Relaxed structures: Fm-3m Na2S(110) on F-43m Li2AgSb(110)

1 cell of Na2S(110) on 1 of Li2AgSb(110), with [1-10] along [1-10]; the film is strained by +1.7% and +1.7% in the plane and −0.9% along its normal. The learned potential PET-MAD placed the film on the substrate, for up to three pairs of terminations. DFT then relaxed up to 6 Å on each side of the interface, with the rest of the substrate held and the rest of the film rigid, and the same atoms of each slab alone.

The interface (10 Ag, 20 Li, 16 Na, 8 S and 10 Sb atoms), relaxed in r2SCAN+rVV10:
64
Lattice="4.6549 0 0 0 6.583 0 0 0 53.76" pbc="T T F"
Sb 0.001 4.939 7.226
Li 2.329 3.525 7.323
Li 0.003 1.508 7.558
Ag 2.329 6.361 7.656
Sb 2.326 1.697 9.645
Ag 4.654 3.368 9.653
Li 0.003 6.456 9.676
Li 2.328 4.828 9.814
Ag 2.327 0 12.013
Li 0 1.646 12.013
Li 2.327 3.292 12.013
Sb 0 4.937 12.013
Li 0 0 14.341
Sb 2.327 1.646 14.341
Ag 0 3.292 14.341
Li 2.327 4.937 14.341
Ag 2.327 0 16.668
Li 0 1.646 16.668
Li 2.327 3.292 16.668
Sb 0 4.937 16.668
Li 0 0 18.996
Sb 2.327 1.646 18.996
Ag 0 3.292 18.996
Li 2.327 4.937 18.996
Ag 2.327 0 21.323
Li 0 1.646 21.323
Li 2.327 3.292 21.323
Sb 0 4.937 21.323
Li 0 0 23.651
Sb 2.327 1.646 23.651
Ag 0 3.292 23.651
Li 2.327 4.937 23.651
Ag 2.319 0.002 25.888
Li 2.319 3.186 25.937
Sb 4.647 4.954 26.037
Li 4.646 1.489 26.097
Li 2.317 4.915 27.995
Ag 4.645 3.174 28.229
Sb 2.318 1.601 28.278
Li 4.646 0.038 28.8
S 4.649 5.1 30.732
Na 2.322 3.409 30.774
Na 2.321 0.073 30.951
Na 4.65 3.464 33.041
Na 4.65 0.206 33.079
S 2.322 1.828 33.093
Na 2.323 0.167 35.341
Na 2.322 3.48 35.342
S 4.65 5.115 35.341
Na 4.65 0.189 37.611
S 2.322 1.824 37.611
Na 4.65 3.459 37.611
Na 2.323 0.167 39.88
Na 2.322 3.48 39.881
S 4.65 5.115 39.881
Na 4.65 0.189 42.15
S 2.322 1.824 42.15
Na 4.65 3.459 42.15
Na 2.322 0.174 44.398
Na 2.324 3.475 44.4
S 4.649 5.117 44.484
Na 4.653 0.341 46.624
S 2.327 1.823 46.596
Na 4.654 3.306 46.623

The strained slab of Fm-3m Na2S(110) alone (16 Na and 8 S atoms), relaxed in r2SCAN+rVV10:
24
Lattice="4.6549 0 0 0 6.583 0 0 0 28.8" pbc="T T F"
Na 2.329 0 6.524
Na 2.328 3.618 6.521
S 0.001 5.102 6.551
Na 4.653 0.171 8.746
S 2.325 1.813 8.664
Na 4.653 3.453 8.748
Na 2.324 0.155 10.996
Na 2.324 3.468 10.996
S 4.651 5.103 10.996
Na 4.652 0.177 13.266
S 2.324 1.812 13.266
Na 4.652 3.447 13.266
Na 2.324 0.155 15.535
Na 2.324 3.468 15.536
S 4.651 5.103 15.535
Na 4.652 0.177 17.805
S 2.324 1.812 17.805
Na 4.652 3.447 17.805
Na 2.324 0.162 20.053
Na 2.325 3.463 20.055
S 4.651 5.105 20.139
Na 0 0.329 22.279
S 2.328 1.811 22.251
Na 0.001 3.294 22.278
